Relaxed structures from a DFT study of gaseous CH4; name: methane

They can include metastable forms and fragments. An ion may have rearranged or come apart. Learned potentials proposed many of the starting structures.

The cation of CH4 (1 C and 4 H atoms, charge +1, doublet), relaxed in ωB97X-D3(BJ):
5
pbc="F F F"
C 0.118 -0.026 -0.179
H 1.186 0.153 -0.107
H -0.397 -0.322 -1.087
H -0.531 0.642 0.558
H -0.377 -0.447 0.815
